Relaxed structures: Fm-3m GeTe(110) on I-42d CuInS2(101)

4 cells of GeTe(110) on 3 of CuInS2(101), with [1-11] along [1-3-1]; the film is strained by +4.2% and −1.9% in the plane and +1.0% along its normal. The learned potential PET-MAD placed the film on the substrate, for up to three pairs of terminations. DFT then relaxed up to 6 Å on each side of the interface, with the rest of the substrate held and the rest of the film rigid, and the same atoms of each slab alone.

The strained slab of Fm-3m GeTe(110) alone (44 Ge and 44 Te atoms), relaxed in r2SCAN+rVV10:
88
Lattice="8.2456 6.1944 0 -8.2456 6.1944 0 0 0 34.56" pbc="T T F"
Te -0.944 1.679 6.611
Te -5.067 7.873 6.611
Te -0.944 7.873 6.611
Te 3.178 7.873 6.611
Ge -5.065 5.14 6.822
Ge -0.943 5.14 6.822
Ge 3.18 5.14 6.822
Ge -0.943 11.334 6.822
Ge 1.118 1.898 8.488
Ge -3.005 8.092 8.488
Ge 1.117 8.092 8.488
Ge 5.24 8.092 8.488
Te -3.004 4.809 8.67
Te 1.119 4.809 8.67
Te 5.242 4.809 8.67
Te 1.119 11.003 8.67
Te -0.944 1.707 10.981
Te -5.067 7.902 10.981
Te -0.944 7.902 10.981
Te 3.178 7.902 10.981
Ge -5.067 5.203 11.069
Ge -0.944 5.203 11.069
Ge 3.178 5.203 11.069
Ge -0.944 11.397 11.069
Ge 1.117 1.795 13.037
Te -3.006 4.892 13.037
Te 1.117 4.892 13.037
Te 5.24 4.892 13.037
Ge -3.006 7.989 13.037
Ge 1.117 7.989 13.037
Ge 5.24 7.989 13.037
Te 1.117 11.087 13.037
Te -0.945 1.795 15.159
Ge -5.067 4.892 15.159
Ge -0.945 4.892 15.159
Ge 3.178 4.892 15.159
Te -5.067 7.989 15.159
Te -0.945 7.989 15.159
Te 3.178 7.989 15.159
Ge -0.945 11.087 15.159
Ge 1.117 1.795 17.281
Te -3.006 4.892 17.281
Te 1.117 4.892 17.281
Te 5.24 4.892 17.281
Ge -3.006 7.989 17.281
Ge 1.117 7.989 17.281
Ge 5.24 7.989 17.281
Te 1.117 11.087 17.281
Te -0.945 1.795 19.403
Ge -5.067 4.892 19.403
Ge -0.945 4.892 19.403
Ge 3.178 4.892 19.403
Te -5.067 7.989 19.403
Te -0.945 7.989 19.403
Te 3.178 7.989 19.403
Ge -0.945 11.087 19.403
Ge 1.117 1.795 21.524
Te -3.006 4.892 21.524
Te 1.117 4.892 21.524
Te 5.24 4.892 21.524
Ge -3.006 7.989 21.524
Ge 1.117 7.989 21.524
Ge 5.24 7.989 21.524
Te 1.117 11.087 21.524
Ge -5.063 5.192 23.496
Ge -0.941 5.192 23.496
Ge 3.182 5.192 23.496
Ge -0.941 11.386 23.496
Te -0.947 1.715 23.569
Te -5.07 7.909 23.569
Te -0.947 7.909 23.569
Te 3.176 7.909 23.569
Te -3 4.784 25.95
Te 1.123 4.784 25.95
Te 5.246 4.784 25.95
Te 1.123 10.978 25.95
Ge 1.117 1.901 26.119
Ge -3.006 8.095 26.119
Ge 1.117 8.095 26.119
Ge 5.24 8.095 26.119
Ge -5.059 5.092 27.791
Ge -0.936 5.092 27.791
Ge 3.187 5.092 27.791
Ge -0.936 11.287 27.791
Te -0.944 1.655 28.009
Te -5.067 7.849 28.009
Te -0.944 7.849 28.009
Te 3.179 7.849 28.009

The interface (30 Cu, 44 Ge, 30 In, 60 S and 44 Te atoms), relaxed in r2SCAN+rVV10:
208
Lattice="8.2456 6.1944 0 -8.2456 6.1944 0 0 0 60.48" pbc="T T F"
S -4.144 5.666 6.734
S 1.353 5.666 6.734
S 6.85 5.666 6.734
S -1.138 3.288 7.935
S 4.359 3.288 7.935
S 1.611 9.483 7.935
In -5.107 7.411 8.018
In 0.39 7.411 8.018
In 5.887 7.411 8.018
In -2.731 5.019 8.599
In 2.766 5.019 8.599
In 0.017 11.214 8.599
S -6.98 7.021 9.516
S -1.483 7.021 9.516
S 4.014 7.021 9.516
Cu -0.102 2.672 9.874
Cu -2.851 8.867 9.874
Cu 2.646 8.867 9.874
S -4.26 4.461 10.518
S 1.237 4.461 10.518
S -1.512 10.655 10.518
Cu -5.479 6.309 11.12
Cu 0.018 6.309 11.12
Cu 5.515 6.309 11.12
S -1.388 1.922 11.63
S -4.137 8.117 11.63
S 1.36 8.117 11.63
In -2.748 3.852 12.378
In 2.748 3.852 12.378
In 0 10.046 12.378
S -6.712 5.705 12.994
S -1.215 5.705 12.994
S 4.282 5.705 12.994
In 0 1.364 13.609
In -2.748 7.559 13.609
In 2.748 7.559 13.609
S -4.123 3.289 14.368
S 1.374 3.289 14.368
S -1.374 9.483 14.368
Cu -5.497 5.071 14.841
Cu 0 5.071 14.841
Cu 5.497 5.071 14.841
S -4.282 6.925 15.457
S 1.215 6.925 15.457
S 6.712 6.925 15.457
Cu -2.748 2.584 16.073
Cu 2.748 2.584 16.073
Cu 0 8.778 16.073
S -1.374 4.367 16.545
S 4.123 4.367 16.545
S 1.374 10.561 16.545
In 0 0.097 17.304
In -2.748 6.291 17.304
In 2.749 6.291 17.304
S 1.534 1.95 17.92
S -1.215 8.144 17.92
S 4.282 8.144 17.92
In 0 3.803 18.536
In -2.748 9.998 18.536
In 2.748 9.998 18.536
S -4.123 5.728 19.294
S 1.374 5.728 19.294
S 6.871 5.728 19.294
Cu -5.497 7.51 19.767
Cu 0 7.51 19.767
Cu 5.497 7.51 19.767
S -1.534 3.17 20.383
S 3.963 3.17 20.383
S 1.215 9.364 20.383
Cu -2.748 5.023 20.999
Cu 2.748 5.023 20.999
Cu 0 11.217 20.999
S -6.871 6.806 21.472
S -1.374 6.806 21.472
S 4.123 6.806 21.472
In 0 2.536 22.23
In -2.748 8.73 22.23
In 2.748 8.73 22.23
S -3.963 4.389 22.846
S 1.534 4.389 22.846
S -1.215 10.584 22.846
In -5.497 6.243 23.462
In 0 6.243 23.462
In 5.497 6.243 23.462
S -1.374 1.972 24.221
S -4.123 8.167 24.221
S 1.374 8.167 24.221
Cu -2.748 3.755 24.694
Cu 2.748 3.755 24.694
Cu 0 9.95 24.694
S -7.031 5.609 25.309
S -1.534 5.609 25.309
S 3.963 5.609 25.309
Cu 0.009 1.277 25.924
Cu -2.764 7.455 25.932
Cu 2.683 7.414 25.98
S 4.081 9.222 26.339
S 1.373 3.066 26.395
S -1.342 9.199 26.404
In 5.543 4.952 27.108
In 0.098 5.055 27.107
In -5.578 4.886 27.189
S -4.149 6.848 27.675
S 7.128 6.751 27.801
S 1.57 6.878 27.948
In -2.627 2.486 28.184
In 2.638 2.513 28.476
In -0.09 8.662 28.509
S -1.39 4.469 29
S 4.072 4.474 29.046
Cu -2.58 6.318 29.12
S 1.369 10.544 29.254
Cu -8.149 6.22 29.726
Cu 3.005 6.355 29.687
S -1.821 8.102 30.182
S 4.34 8.106 30.205
S 1.177 1.955 30.376
Cu -2.535 10.208 30.474
Cu -0.44 3.464 30.819
Cu 2.799 9.662 30.801
Ge -1.994 1.917 31.734
Te 7.025 5.525 31.966
Ge -5.368 8.267 32.267
Te -5.101 5.512 32.362
Te 2.858 5.519 32.36
Te -0.954 5.388 32.526
Ge -0.86 8.146 32.467
Ge 2.627 8.215 32.728
Te 4.99 8.534 34.145
Ge 5.076 5.224 34.215
Te 1.002 2.292 34.303
Ge -3.119 5.2 34.274
Te -2.988 8.552 34.318
Ge 1.001 5.109 34.443
Ge 1.13 11.474 34.478
Te 1.025 8.624 34.798
Ge -5.3 8.32 36.489
Te 7.19 5.534 36.616
Te -5.22 5.551 36.57
Te -1.057 5.498 36.702
Te 3.164 5.48 36.656
Ge -1.224 8.249 36.662
Ge 3.011 8.234 36.739
Ge -1.045 2.072 36.778
Te -3.085 2.373 38.734
Te 1.038 2.373 38.734
Ge -7.207 5.47 38.734
Ge -3.084 5.47 38.734
Ge 1.038 5.47 38.734
Ge 5.161 5.47 38.734
Te -3.084 8.567 38.734
Te 1.038 8.567 38.734
Ge -1.023 2.373 40.856
Ge 3.1 2.373 40.856
Te -5.146 5.47 40.856
Te -1.023 5.47 40.856
Te 3.1 5.47 40.856
Te 7.223 5.47 40.856
Ge -1.023 8.567 40.856
Ge 3.1 8.567 40.856
Te -3.085 2.373 42.978
Te 1.038 2.373 42.978
Ge -7.207 5.47 42.978
Ge -3.084 5.47 42.978
Ge 1.038 5.47 42.978
Ge 5.161 5.47 42.978
Te -3.084 8.567 42.978
Te 1.038 8.567 42.978
Ge -1.023 2.373 45.1
Ge 3.1 2.373 45.1
Te -5.146 5.47 45.1
Te -1.023 5.47 45.1
Te 3.1 5.47 45.1
Te 7.223 5.47 45.1
Ge -1.023 8.567 45.1
Ge 3.1 8.567 45.1
Te -3.085 2.373 47.222
Te 1.038 2.373 47.222
Ge -7.207 5.47 47.222
Ge -3.084 5.47 47.222
Ge 1.038 5.47 47.222
Ge 5.161 5.47 47.222
Te -3.084 8.567 47.222
Te 1.038 8.567 47.222
Ge -1.019 2.672 49.193
Ge 3.104 2.672 49.193
Ge -1.019 8.867 49.193
Ge 3.104 8.867 49.193
Te -5.148 5.39 49.266
Te -1.026 5.39 49.266
Te 3.097 5.39 49.266
Te -1.026 11.584 49.266
Te 1.045 2.265 51.647
Te -3.078 8.459 51.647
Te 1.045 8.459 51.647
Te 5.167 8.459 51.647
Ge -7.207 5.576 51.817
Ge -3.084 5.576 51.817
Ge 1.038 5.576 51.817
Ge 5.161 5.576 51.817
Ge -1.014 2.573 53.488
Ge 3.108 2.573 53.488
Ge -1.015 8.767 53.488
Ge 3.108 8.767 53.488
Te -5.146 5.33 53.707
Te -1.023 5.33 53.707
Te 3.1 5.33 53.707
Te -1.023 11.524 53.707
